Relaxed point defects in K3Na2Hf4Au3O12 (C2/m)

Each is one defect in a periodic cell, named by the atoms that it adds and removes. Nearby atoms may have rearranged, and its site needn't be the most stable one. Unless it was free, the lattice is the bulk crystal's, which may come from another functional.

Hf in place of one O atom (Au9Hf13K9Na6O35, charge -5, atomic moments summing to 0.8 μB), loosely relaxed in r2SCAN:
72
Lattice="8.5739 4.9518 -0.0262 8.5739 -4.9518 -0.0262 -0.0265 0 -12.3416" pbc="T T T"
K 8.537 4.862 -12.356
K 8.535 -1.684 -12.338
K 14.31 1.461 -12.331
O 10.714 1.769 -10.676
O 4.913 1.724 -10.575
O 7.776 3.012 -10.621
O 10.777 -2.12 -10.531
O 7.38 -0.169 -10.505
O 1.777 -0.039 -10.519
O 5.019 -1.966 -10.386
O 13.254 -0.049 -10.425
O 7.763 -3.203 -10.331
Na 9.548 0.001 -9.925
Hf 12.595 -1.752 -9.488
Hf 9.57 -3.498 -9.386
Na 3.924 -0.153 -9.398
Hf 6.782 1.611 -9.383
Hf 12.364 1.61 -9.354
Hf 9.553 3.197 -9.419
Hf 6.769 -1.676 -9.203
Na 15.276 -0.018 -9.086
O 11.354 -0.147 -8.676
O 8.892 -1.634 -8.603
O 8.59 1.679 -8.548
O 5.779 3.044 -8.494
O 11.351 3.07 -8.543
O 8.808 4.784 -8.487
O 5.977 -0.011 -8.358
O 5.574 -3.148 -8.2
Au 3.117 1.608 -7.398
Hf 10.291 -1.017 -7.229
Au 5.443 0.033 -6.219
Au 14.101 1.707 -6.154
Au 9.338 -3.678 -6.073
Au 7.634 -1.64 -6.134
Au 2.73 -0.725 -6.108
Au 11.395 1.377 -6.116
Au 12.766 -1.172 -6.038
Au 8.804 0.742 -5.92
O 5.782 -3.139 -4.08
O 16.838 -0.032 -4.05
O 5.417 -0.044 -4.049
O 5.819 3.045 -4.034
O 11.504 -3.112 -3.909
O 8.665 1.841 -3.926
O 11.503 3.007 -3.901
O 8.664 -1.83 -3.788
O 11.154 -0.064 -3.794
Na 1.862 -0.05 -3.264
Na 13.315 -0.041 -3.194
Na 7.559 -0.02 -3.13
Hf 7.642 -3.362 -2.998
Hf 4.704 -1.696 -2.974
Hf 4.732 1.655 -3.041
Hf 7.569 3.286 -3.045
Hf 10.474 -1.707 -2.926
Hf 10.438 1.591 -2.918
O 6.499 -1.945 -1.85
O 4.053 -0.07 -1.888
O 15.398 -0.036 -1.889
O 6.531 1.779 -1.857
O 9.374 -3.265 -1.786
O 12.329 -1.895 -1.789
O 12.311 1.788 -1.795
O 9.377 3.084 -1.797
O 9.712 -0.06 -1.697
K 14.343 -1.58 -0.072
K 2.854 -1.541 -0.058
K 11.595 -0.086 -0.053
K 2.893 1.388 -0.082
K 8.487 1.433 -0.102
K 5.738 -0.097 -0.03

Hf in place of one K atom (Au9Hf13K8Na6O36, charge +3), loosely relaxed in r2SCAN:
72
Lattice="8.5739 4.9518 -0.0262 8.5739 -4.9518 -0.0262 -0.0265 0 -12.3416" pbc="T T T"
Hf 16.559 0.033 -11.405
O 1.257 0.02 -10.628
O 13.095 0.016 -10.477
O 4.874 1.894 -10.476
O 7.617 3.253 -10.484
O 7.612 -3.219 -10.442
O 4.87 -1.851 -10.437
O 10.559 -1.92 -10.423
O 7.32 0.007 -10.432
O 10.569 1.945 -10.437
Hf 12.39 -1.622 -9.409
Hf 6.568 1.633 -9.366
Hf 12.388 1.648 -9.394
Hf 6.567 -1.603 -9.331
Hf 9.562 -3.215 -9.173
Hf 9.563 3.244 -9.201
Na 9.481 0.009 -9.147
Na 3.843 0.006 -8.612
O 8.392 1.88 -8.353
O 11.323 -3.079 -8.261
O 8.394 -1.851 -8.314
O 11.655 0.009 -8.342
O 11.309 3.098 -8.26
O 5.51 -2.987 -8.2
O 6.001 0.025 -8.229
Na 15.202 0.014 -8.228
O 5.517 3.015 -8.231
O 0.375 0.007 -8.13
Au 8.552 -1.795 -6.252
Au 11.353 -0.005 -6.339
Au 8.562 1.761 -6.303
Au 11.429 -3.181 -6.22
Au 5.714 -3.05 -6.166
Au 5.806 0 -6.189
Au 5.701 3.039 -6.203
Au 11.426 3.176 -6.22
Au 0.065 -0.005 -6.021
O 11.152 -0.02 -4.326
O 8.723 1.764 -4.271
O 11.588 -3.134 -4.219
O 8.707 -1.865 -4.216
O 5.537 -0.016 -4.188
O 5.914 3.033 -4.191
O 11.597 3.099 -4.221
O 5.941 -3.079 -4.147
Na 13.361 -0.018 -4.03
O 16.768 -0.017 -3.991
Na 1.912 -0.016 -3.259
Na 7.661 -0.033 -3.325
Hf 10.565 -1.639 -3.152
Hf 10.574 1.601 -3.158
Hf 7.753 3.089 -3.177
Hf 7.75 -3.17 -3.053
Hf 4.795 -1.652 -3.127
Hf 4.783 1.622 -3.127
O 12.287 -1.893 -2.069
O 9.828 -0.012 -2.079
O 12.276 1.873 -2.062
O 9.463 2.964 -2.094
O 9.495 -2.99 -2.041
O 6.581 -1.871 -1.978
O 4.087 -0.013 -2.044
O 6.588 1.871 -2.01
O 16.092 0.101 -0.915
K 14.071 -1.567 -0.236
K 14.029 1.628 -0.187
K 8.545 -1.55 -0.084
K 2.71 -1.484 -0.146
K 11.358 0 -0.061
K 2.757 1.502 -0.112
K 8.535 1.558 -0.112
K 5.664 0.004 -0.044

Hf in place of one K atom (Au9Hf13K8Na6O36, charge +2, atomic moments summing to 0.7 μB), loosely relaxed in r2SCAN:
72
Lattice="8.5739 4.9518 -0.0262 8.5739 -4.9518 -0.0262 -0.0265 0 -12.3416" pbc="T T T"
Hf 16.639 0.104 -11.614
O 7.759 3.278 -10.62
O 7.759 -3.141 -10.488
O 13.024 0.067 -10.454
O 4.896 1.954 -10.513
O 10.566 -1.865 -10.384
O 4.884 -1.795 -10.366
O 7.351 0.03 -10.45
O 1.309 0.081 -10.43
O 10.608 1.979 -10.423
Hf 12.384 -1.587 -9.406
Hf 6.61 1.68 -9.426
Hf 6.62 -1.576 -9.313
Hf 12.383 1.694 -9.344
Hf 9.581 3.324 -9.235
Hf 9.573 -3.212 -9.144
Na 9.494 0.044 -9.077
Na 3.872 0.027 -8.763
Na 15.216 0.051 -8.438
O 8.383 1.949 -8.382
O 11.367 -3.069 -8.256
O 11.675 0.036 -8.295
O 6.027 0.085 -8.259
O 5.564 3.059 -8.284
O 5.555 -2.963 -8.171
O 8.395 -1.84 -8.242
O 11.317 3.155 -8.245
O 0.337 0.028 -8.057
Au 11.372 -0.025 -6.304
Au 8.565 1.748 -6.349
Au 5.702 3.066 -6.254
Au 11.443 -3.205 -6.222
Au 8.543 -1.867 -6.168
Au 5.786 0.001 -6.218
Au 11.445 3.183 -6.214
Au 5.755 -3.097 -6.117
Au 8.544 4.931 -6.02
O 11.158 -0.079 -4.299
O 8.732 1.636 -4.325
O 11.562 -3.187 -4.21
O 5.508 -0.061 -4.208
O 5.861 2.978 -4.238
O 11.602 3.047 -4.216
O 5.957 -3.149 -4.071
O 8.696 -2.021 -4.135
O 16.73 -0.065 -3.968
Na 13.353 -0.07 -3.933
Na 7.649 -0.156 -3.385
Na 1.884 -0.073 -3.28
Hf 7.73 2.995 -3.308
Hf 10.572 1.549 -3.166
Hf 4.804 -1.693 -3.122
Hf 10.52 -1.705 -3.146
Hf 4.754 1.579 -3.122
Hf 7.703 -3.311 -2.822
O 9.415 2.921 -2.169
O 12.284 -1.936 -2.068
O 9.819 -0.045 -2.077
O 4.074 -0.049 -2.039
O 12.253 1.843 -2.045
O 6.578 1.864 -2.044
O 9.51 -3.011 -1.945
O 6.555 -1.841 -1.936
O 15.918 0.325 -1.102
K 14.092 -1.491 -0.266
K 2.611 -1.451 -0.181
K 8.523 1.553 -0.174
K 8.575 -1.481 -0.058
K 13.954 1.706 -0.091
K 5.652 0.012 -0.038
K 11.342 0.014 -0.039
K 2.765 1.51 -0.042

Hf in place of one Na atom (Au9Hf13K9Na5O36, charge +3), loosely relaxed in r2SCAN:
72
Lattice="8.5739 4.9518 -0.0262 8.5739 -4.9518 -0.0262 -0.0265 0 -12.3416" pbc="T T T"
O 7.74 -3.061 -10.369
O 13.051 0.001 -10.354
O 7.74 3.063 -10.369
O 10.597 -1.889 -10.327
O 4.709 -1.594 -10.292
O 1.939 0.001 -10.27
O 7.339 0.002 -10.304
O 4.709 1.597 -10.294
O 10.597 1.891 -10.326
Hf 9.475 -3.257 -9.254
Hf 12.342 -1.601 -9.256
Hf 12.343 1.601 -9.255
Hf 9.475 3.259 -9.253
Hf 6.709 -1.659 -9.25
Hf 3.801 0.002 -9.235
Hf 6.709 1.662 -9.249
Na 9.51 0.001 -9.126
Na 15.224 0.002 -8.973
O 5.57 -3.074 -8.277
O 2.851 -1.62 -8.259
O 5.683 0.001 -8.272
O 2.852 1.623 -8.258
O 5.57 3.077 -8.278
O 8.462 -1.811 -8.22
O 0.255 0.002 -8.246
O 11.611 0 -8.217
O 8.461 1.814 -8.219
Au 11.459 -3.249 -6.2
Au 5.714 -3.144 -6.211
Au 8.589 -1.775 -6.172
Au 5.591 0 -6.192
Au 11.373 -0.001 -6.181
Au 17.129 0.001 -6.239
Au 8.592 1.777 -6.171
Au 5.711 3.147 -6.212
Au 11.456 3.249 -6.201
O 5.843 -3.071 -4.189
O 11.544 -3.072 -4.191
O 8.693 -1.876 -4.167
O 5.441 0 -4.18
O 11.143 0.001 -4.186
O 16.851 0.001 -4.227
O 8.694 1.877 -4.166
O 5.843 3.072 -4.19
O 11.545 3.072 -4.192
Na 1.887 0 -3.373
Na 7.612 0.001 -3.41
Na 13.328 0 -3.441
Hf 7.609 -3.305 -3.082
Hf 4.755 -1.657 -3.086
Hf 10.466 -1.649 -3.091
Hf 4.755 1.658 -3.086
Hf 10.466 1.65 -3.091
Hf 7.609 3.306 -3.082
O 9.384 -3.072 -1.977
O 6.52 -1.892 -1.972
O 12.247 -1.878 -1.997
O 4.066 0 -1.994
O 9.775 0 -1.996
O 15.503 0 -1.998
O 6.52 1.892 -1.973
O 12.247 1.879 -1.997
O 9.384 3.073 -1.976
K 14.248 -1.554 -0.077
K 2.805 -1.543 -0.108
K 8.56 -1.522 -0.074
K 5.809 0.001 -0.128
K 11.461 0.001 -0.085
K 2.805 1.544 -0.108
K 8.561 1.524 -0.074
K 14.248 1.555 -0.075
K 0.056 0.001 -0.018

Hf in place of one Na atom (Au9Hf13K9Na5O36, charge +2, atomic moments summing to 0.7 μB), loosely relaxed in r2SCAN:
72
Lattice="8.5739 4.9518 -0.0262 8.5739 -4.9518 -0.0262 -0.0265 0 -12.3416" pbc="T T T"
K 0.014 0 -12.33
O 7.734 -3.066 -10.371
O 13.056 0.003 -10.36
O 7.735 3.071 -10.372
O 10.592 -1.882 -10.338
O 4.785 -1.725 -10.309
O 1.783 0.002 -10.295
O 7.342 0.002 -10.314
O 4.788 1.733 -10.313
O 10.592 1.885 -10.335
Hf 3.8 0 -9.425
Hf 9.475 -3.272 -9.253
Hf 12.357 -1.61 -9.26
Hf 12.355 1.612 -9.255
Hf 9.475 3.275 -9.251
Hf 6.696 -1.664 -9.245
Hf 6.695 1.67 -9.247
Na 9.511 0.002 -9.117
Na 15.225 0.002 -8.993
O 2.852 -1.616 -8.306
O 5.685 0.004 -8.315
O 2.855 1.62 -8.307
O 5.58 -3.091 -8.235
O 8.459 -1.817 -8.21
O 0.236 0.002 -8.202
O 11.625 0.001 -8.209
O 8.458 1.821 -8.21
O 5.58 3.096 -8.236
Au 5.722 -3.164 -6.188
Au 11.471 -3.247 -6.243
Au 8.587 -1.781 -6.168
Au 5.587 -0.001 -6.23
Au 11.387 -0.001 -6.179
Au 17.118 0 -6.212
Au 8.588 1.782 -6.169
Au 5.72 3.165 -6.189
Au 11.469 3.248 -6.242
O 5.845 -3.083 -4.167
O 11.546 -3.065 -4.213
O 8.689 -1.879 -4.157
O 5.44 -0.001 -4.201
O 11.144 0 -4.18
O 16.855 0 -4.195
O 8.69 1.878 -4.157
O 5.846 3.081 -4.168
O 11.546 3.065 -4.213
Na 1.895 0 -3.385
Na 7.608 0 -3.42
Na 13.325 -0.001 -3.431
Hf 7.608 -3.305 -3.062
Hf 4.754 -1.654 -3.094
Hf 10.468 -1.653 -3.091
Hf 4.753 1.654 -3.094
Hf 10.468 1.652 -3.09
Hf 7.609 3.304 -3.062
O 9.385 -3.071 -1.969
O 6.515 -1.886 -1.965
O 12.247 -1.883 -2.004
O 4.059 -0.001 -2.017
O 9.78 -0.001 -1.994
O 15.498 0 -1.981
O 6.514 1.886 -1.966
O 12.246 1.883 -2.003
O 9.385 3.07 -1.968
K 14.253 -1.556 -0.051
K 2.814 -1.539 -0.079
K 5.767 0 -0.094
K 11.461 0 -0.068
K 2.814 1.541 -0.078
K 8.563 -1.52 -0.048
K 8.564 1.52 -0.045
K 14.252 1.559 -0.047

Hf in place of one Au atom (Au8Hf13K9Na6O36, charge +3), relaxed in r2SCAN:
72
Lattice="8.5739 4.9518 -0.0262 8.5739 -4.9518 -0.0262 -0.0265 0 -12.3416" pbc="T T T"
K 11.372 -0.001 -12.374
K 2.844 -1.529 -12.338
K 2.844 1.529 -12.339
O 7.717 -3.083 -10.403
O 4.856 -1.889 -10.4
O 10.56 -1.895 -10.4
O 7.34 -0.001 -10.361
O 13.032 -0.002 -10.397
O 4.856 1.885 -10.4
O 10.56 1.893 -10.4
O 7.717 3.081 -10.402
O 1.566 -0.002 -10.322
Hf 9.491 -3.264 -9.361
Hf 9.491 3.262 -9.361
Hf 6.613 -1.65 -9.311
Hf 12.36 -1.641 -9.313
Hf 6.612 1.647 -9.31
Hf 12.36 1.639 -9.312
Na 3.785 -0.001 -9.077
Na 9.467 -0.002 -8.984
Na 15.212 -0.001 -9.049
O 5.535 -3.085 -8.206
O 11.264 -3.102 -8.205
O 8.391 -1.929 -8.201
O 5.952 -0.002 -8.2
O 11.651 -0.002 -8.218
O 8.391 1.928 -8.2
O 5.534 3.081 -8.207
O 11.266 3.101 -8.205
O 0.255 -0.002 -7.969
Au 5.634 -3.154 -6.192
Au 11.418 -3.204 -6.198
Au 8.546 -1.978 -6.21
Au 5.708 0 -6.194
Au 11.41 0.001 -6.211
Au 8.547 1.982 -6.209
Au 5.63 3.147 -6.191
Au 11.424 3.208 -6.198
Hf 0.774 -0.004 -6.103
O 16.993 -0.001 -4.431
O 11.518 -3.152 -4.189
O 5.824 -3.087 -4.183
O 8.713 -1.909 -4.219
O 5.452 0 -4.186
O 11.146 0.001 -4.208
O 8.714 1.912 -4.219
O 5.825 3.086 -4.182
O 11.519 3.153 -4.19
Na 7.635 0 -3.403
Na 13.323 0 -3.401
Hf 7.601 -3.274 -3.102
Hf 4.766 -1.642 -3.091
Hf 10.476 -1.647 -3.091
Hf 4.765 1.643 -3.09
Hf 10.476 1.647 -3.09
Hf 7.6 3.274 -3.1
Na 1.929 0.001 -2.973
O 15.534 0 -2.133
O 9.375 -3.074 -2.006
O 6.553 -1.893 -2.012
O 12.237 -1.896 -2.03
O 4.086 0 -1.988
O 9.758 0 -2.04
O 6.553 1.892 -2.011
O 12.237 1.897 -2.03
O 9.375 3.075 -2.004
K 14.278 -1.521 -0.058
K 17.109 0 -0.058
K 14.277 1.519 -0.06
K 8.555 -1.523 -0.041
K 5.74 -0.001 -0.028
K 8.555 1.522 -0.04

Hf in place of one Au atom (Au8Hf13K9Na6O36, charge +2, atomic moments summing to 0.7 μB), loosely relaxed in r2SCAN:
72
Lattice="8.5739 4.9518 -0.0262 8.5739 -4.9518 -0.0262 -0.0265 0 -12.3416" pbc="T T T"
K 2.85 -1.527 -12.345
K 2.85 1.528 -12.345
O 7.72 -3.074 -10.422
O 4.863 -1.885 -10.401
O 10.566 -1.885 -10.425
O 1.594 -0.001 -10.365
O 7.345 -0.001 -10.366
O 13.042 0.001 -10.4
O 4.863 1.884 -10.403
O 10.567 1.886 -10.424
O 7.719 3.074 -10.422
Hf 9.502 -3.275 -9.373
Hf 9.5 3.274 -9.375
Hf 6.623 -1.652 -9.309
Hf 12.358 -1.645 -9.309
Hf 12.357 1.642 -9.31
Hf 6.621 1.651 -9.309
Na 3.786 -0.001 -9.056
Na 15.214 0 -9.059
Na 9.475 -0.002 -8.974
O 5.547 -3.085 -8.211
O 11.265 -3.092 -8.243
O 8.403 -1.928 -8.212
O 5.956 -0.001 -8.203
O 11.662 0 -8.219
O 8.404 1.924 -8.214
O 5.548 3.084 -8.213
O 11.262 3.091 -8.237
O 0.248 -0.001 -8.075
Au 11.352 -3.282 -6.201
Au 5.667 -3.174 -6.19
Au 8.545 -1.987 -6.206
Au 5.701 0.002 -6.194
Au 11.428 -0.001 -6.205
Au 8.542 1.981 -6.206
Au 5.666 3.174 -6.19
Au 11.361 3.269 -6.201
Hf 0.5 -0.032 -6.128
O 16.978 0.001 -4.328
O 5.837 -3.088 -4.171
O 11.539 -3.116 -4.166
O 8.705 -1.899 -4.201
O 5.447 0.001 -4.182
O 11.16 0.001 -4.196
O 8.704 1.899 -4.2
O 5.837 3.089 -4.17
O 11.536 3.121 -4.171
Na 7.631 0 -3.398
Na 13.33 0.001 -3.394
Hf 7.609 -3.282 -3.081
Hf 10.486 -1.65 -3.097
Hf 4.763 -1.647 -3.089
Hf 4.76 1.651 -3.09
Hf 10.482 1.65 -3.097
Hf 7.608 3.282 -3.08
Na 1.938 0.003 -3.023
O 15.511 0.001 -2.092
O 9.385 -3.076 -1.99
O 6.553 -1.889 -1.993
O 12.249 -1.885 -2.005
O 4.081 0 -1.986
O 9.766 0.001 -2.032
O 6.553 1.89 -1.993
O 12.247 1.888 -2.01
O 9.385 3.079 -1.991
K 14.28 -1.518 -0.051
K 17.117 0.001 -0.062
K 14.278 1.519 -0.052
K 8.565 -1.513 -0.041
K 5.739 0 -0.026
K 11.413 0 -0.036
K 8.565 1.513 -0.042

Au in place of one O atom (Au10Hf12K9Na6O35, charge +1), relaxed in r2SCAN:
72
Lattice="8.5739 4.9518 -0.0262 8.5739 -4.9518 -0.0262 -0.0265 0 -12.3416" pbc="T T T"
K -0.013 0 -12.306
O 13.138 0.004 -10.469
O 7.796 -3.087 -10.372
O 4.931 -1.871 -10.438
O 10.618 -1.866 -10.45
O 7.38 0.002 -10.399
O 4.933 1.877 -10.441
O 10.616 1.871 -10.446
O 7.794 3.091 -10.368
O 1.558 0.001 -10.184
Hf 12.463 -1.63 -9.376
Hf 12.464 1.636 -9.368
Hf 9.587 -3.168 -9.316
Hf 6.691 -1.633 -9.309
Hf 6.69 1.635 -9.308
Hf 9.587 3.172 -9.312
Na 15.257 0 -9.152
Na 3.832 0.002 -8.982
Na 9.582 0.002 -8.951
O 11.405 -2.989 -8.265
O 11.77 0.001 -8.258
O 11.401 2.996 -8.261
O 5.591 -3.046 -8.228
O 8.474 -1.82 -8.228
O 6.007 0 -8.205
O 8.472 1.823 -8.226
O 5.581 3.042 -8.226
Au 1.203 0.022 -7.028
Au 15.965 -0.037 -6.398
Au 5.598 -3.06 -6.179
Au 11.558 -3.068 -6.228
Au 8.588 -1.811 -6.189
Au 5.747 -0.002 -6.18
Au 11.436 0.003 -6.229
Au 8.587 1.813 -6.187
Au 5.561 3.053 -6.178
Au 11.547 3.067 -6.222
O 5.826 -3.079 -4.158
O 11.574 -3.064 -4.201
O 8.698 -1.888 -4.169
O 5.437 -0.001 -4.171
O 11.15 0 -4.206
O 8.697 1.886 -4.167
O 5.82 3.077 -4.161
O 11.573 3.062 -4.196
O 16.904 -0.001 -4.097
Na 1.918 -0.001 -3.443
Na 7.618 -0.001 -3.406
Na 13.324 0 -3.373
Hf 7.637 -3.342 -3.079
Hf 4.773 -1.651 -3.052
Hf 10.468 -1.653 -3.1
Hf 4.771 1.647 -3.052
Hf 10.468 1.652 -3.099
Hf 7.636 3.34 -3.08
O 9.394 -3.062 -1.965
O 6.522 -1.873 -1.965
O 12.236 -1.891 -1.985
O 4.051 -0.001 -1.983
O 9.779 -0.002 -2.019
O 15.451 -0.001 -1.968
O 6.52 1.873 -1.967
O 12.237 1.888 -1.983
O 9.392 3.06 -1.964
K 8.548 -1.515 -0.066
K 14.3 -1.524 -0.09
K 11.45 0.002 -0.081
K 8.548 1.517 -0.062
K 14.302 1.527 -0.086
K 2.845 -1.509 -0.047
K 5.727 0.001 -0.029
K 2.843 1.509 -0.049

Au in place of one O atom (Au10Hf12K9Na6O35, charge -1), loosely relaxed in r2SCAN:
72
Lattice="8.5739 4.9518 -0.0262 8.5739 -4.9518 -0.0262 -0.0265 0 -12.3416" pbc="T T T"
K 2.793 1.571 -12.316
O 7.704 -3.089 -10.531
O 4.803 -1.92 -10.549
O 7.445 0.015 -10.511
O 10.543 1.893 -10.486
O 4.814 1.983 -10.468
O 7.718 3.079 -10.529
O 1.607 0.036 -10.368
O 13.024 0.01 -10.407
O 10.596 -1.953 -10.242
Hf 9.323 -3.317 -9.355
Hf 6.538 -1.572 -9.43
Hf 6.604 1.635 -9.389
Hf 12.298 1.716 -9.36
Hf 9.423 3.291 -9.393
Hf 12.403 -1.565 -9.314
Na 3.629 0.024 -9.082
Na 9.465 -0.033 -8.973
Na 15.111 0.07 -8.793
O 5.74 0.026 -8.646
O 5.48 -2.966 -8.262
O 8.257 -1.88 -8.306
O 8.387 1.883 -8.298
O 5.583 3.083 -8.251
O 11.18 3.064 -8.269
O 0.13 -0.031 -8.249
O 11.675 0.079 -8.241
Au 11.001 -2.859 -7.121
Au 8.594 -1.87 -6.274
Au 17.065 -0.007 -6.26
Au 4.245 0.432 -6.261
Au 5.642 -2.978 -6.208
Au 6.755 -0.017 -6.192
Au 11.427 0.024 -6.207
Au 8.671 1.871 -6.245
Au 5.689 3.046 -6.19
Au 11.298 3.1 -6.207
O 5.82 -3.02 -4.165
O 8.749 -1.922 -4.227
O 11.153 0.008 -4.191
O 16.85 0.015 -4.239
O 8.734 1.936 -4.194
O 11.564 3.072 -4.167
O 11.574 -3.038 -4.098
O 5.815 3.076 -4.146
O 5.512 0.023 -3.847
Na 13.335 0.029 -3.455
Na 1.897 0.029 -3.431
Na 7.678 0.012 -3.407
Hf 7.606 -3.278 -3.116
Hf 10.519 -1.68 -3.102
Hf 10.479 1.66 -3.069
Hf 7.594 3.301 -3.093
Hf 4.755 -1.592 -3.027
Hf 4.712 1.651 -3.036
O 15.489 0.025 -2.062
O 9.365 -3.056 -1.988
O 9.742 0.026 -2.019
O 9.383 3.096 -1.991
O 6.533 -1.908 -1.931
O 12.228 -1.803 -1.886
O 3.913 0.014 -1.888
O 12.212 1.869 -1.939
O 6.543 1.96 -1.915
K 8.553 -1.502 -0.101
K 14.288 -1.456 -0.063
K 0.022 0.007 -0.079
K 5.709 0.051 -0.074
K 8.562 1.531 -0.09
K 14.258 1.478 -0.101
K 2.801 -1.494 -0.045
K 11.391 0.017 -0.049

Au in place of one O atom (Au10Hf12K9Na6O35, charge -3), loosely relaxed in r2SCAN:
72
Lattice="8.5739 4.9518 -0.0262 8.5739 -4.9518 -0.0262 -0.0265 0 -12.3416" pbc="T T T"
K 11.324 0.005 -12.364
K 2.758 1.564 -12.294
O 7.631 -3.18 -10.631
O 4.728 -1.914 -10.588
O 7.373 0.047 -10.584
O 7.669 3.123 -10.567
O 10.482 1.87 -10.489
O 4.759 2.01 -10.472
O 1.583 0.022 -10.371
O 12.986 0.013 -10.43
O 10.562 -1.927 -10.247
Hf 6.504 -1.558 -9.473
Hf 9.237 -3.281 -9.374
Hf 6.569 1.654 -9.426
Hf 12.261 1.735 -9.374
Hf 9.377 3.305 -9.394
Hf 12.359 -1.547 -9.295
Na 3.585 0.027 -9.035
Na 9.435 -0.023 -8.911
Na 15.072 0.092 -8.895
O 5.724 0.05 -8.667
O 8.171 -1.894 -8.515
O 8.305 1.914 -8.36
O 5.443 -2.939 -8.277
O 5.562 3.101 -8.259
O 11.125 3.054 -8.287
O 0.087 -0.006 -8.242
O 11.793 0.122 -8.202
Au 11 -2.874 -7.115
Au 9.261 -1.07 -6.27
Au 4.315 0.436 -6.266
Au 5.607 -2.989 -6.195
Au 6.784 -0.38 -6.247
Au 17.035 0.005 -6.245
Au 8.58 1.76 -6.23
Au 5.676 3.08 -6.188
Au 11.244 3.139 -6.186
Au 11.704 0.129 -6.099
O 16.829 0.037 -4.212
O 5.798 -3.031 -4.129
O 11.536 -3.021 -4.054
O 11.282 0.045 -4.054
O 8.734 1.968 -4.112
O 5.806 3.083 -4.132
O 11.545 3.092 -4.113
O 8.688 -1.884 -3.969
O 5.494 0.032 -3.827
Na 7.662 0.041 -3.506
Na 1.879 0.044 -3.369
Na 13.377 0.025 -3.293
Hf 7.608 -3.248 -3.065
Hf 10.467 -1.665 -3.067
Hf 7.589 3.312 -3.057
Hf 4.738 -1.587 -3.007
Hf 4.682 1.668 -3.026
Hf 10.475 1.675 -3.036
O 9.729 0.047 -1.974
O 15.453 0.003 -2.015
O 9.398 -3.126 -1.872
O 6.487 -1.91 -1.874
O 3.882 0.026 -1.881
O 12.203 1.899 -1.874
O 6.524 1.961 -1.897
O 9.374 3.131 -1.931
O 12.238 -1.817 -1.829
K 8.516 -1.497 -0.097
K 14.257 -1.455 -0.056
K 5.652 0.059 -0.089
K 8.533 1.538 -0.089
K 14.213 1.46 -0.09
K 8.567 4.947 -0.086
K 2.755 -1.472 -0.026

Au in place of one O atom (Au10Hf12K9Na6O35, charge -2, atomic moments summing to 0.8 μB), loosely relaxed in r2SCAN:
72
Lattice="8.5739 4.9518 -0.0262 8.5739 -4.9518 -0.0262 -0.0265 0 -12.3416" pbc="T T T"
K 11.332 0.011 -12.372
K 2.76 1.568 -12.295
O 7.638 -3.165 -10.608
O 4.745 -1.909 -10.563
O 7.383 0.045 -10.546
O 10.494 1.875 -10.466
O 4.777 2.003 -10.453
O 7.681 3.106 -10.536
O 1.583 0.017 -10.368
O 12.992 0.017 -10.417
O 10.576 -1.933 -10.226
Hf 9.242 -3.286 -9.373
Hf 6.522 -1.556 -9.438
Hf 6.579 1.65 -9.399
Hf 12.273 1.74 -9.364
Hf 9.388 3.309 -9.38
Hf 12.375 -1.546 -9.293
Na 3.599 0.035 -9.078
Na 9.451 -0.02 -8.945
Na 15.081 0.091 -8.903
O 5.726 0.049 -8.624
O 8.199 -1.896 -8.471
O 5.45 -2.944 -8.257
O 8.326 1.906 -8.312
O 11.143 3.074 -8.267
O 0.092 -0.003 -8.237
O 11.79 0.118 -8.187
O 5.569 3.1 -8.24
Au 11.017 -2.874 -7.099
Au 9.26 -1.085 -6.262
Au 5.593 -2.99 -6.189
Au 6.784 -0.375 -6.242
Au 17.032 0.019 -6.247
Au 4.304 0.436 -6.239
Au 8.569 1.794 -6.225
Au 5.675 3.081 -6.182
Au 11.237 3.152 -6.193
Au 11.688 0.113 -6.114
O 16.82 0.036 -4.221
O 8.713 1.942 -4.151
O 5.786 -3.031 -4.141
O 11.53 -3.029 -4.069
O 11.272 0.039 -4.092
O 5.796 3.08 -4.141
O 11.525 3.101 -4.145
O 8.686 -1.882 -4.009
O 5.452 0.036 -3.893
Na 7.627 0.031 -3.453
Na 1.865 0.041 -3.362
Na 13.365 0.024 -3.289
Hf 7.603 -3.247 -3.084
Hf 10.462 -1.672 -3.077
Hf 10.465 1.669 -3.056
Hf 7.578 3.313 -3.07
Hf 4.729 -1.585 -3.023
Hf 4.673 1.668 -3.026
O 9.732 0.047 -1.992
O 15.453 0.003 -2.027
O 9.364 3.115 -1.963
O 9.386 -3.117 -1.893
O 6.482 -1.894 -1.904
O 3.899 0.023 -1.885
O 12.192 1.903 -1.909
O 6.52 1.951 -1.913
O 12.23 -1.816 -1.844
K 8.509 -1.495 -0.102
K 14.263 -1.461 -0.055
K 5.661 0.056 -0.074
K 8.535 1.541 -0.086
K 14.219 1.477 -0.094
K 8.566 4.945 -0.091
K 2.759 -1.482 -0.03
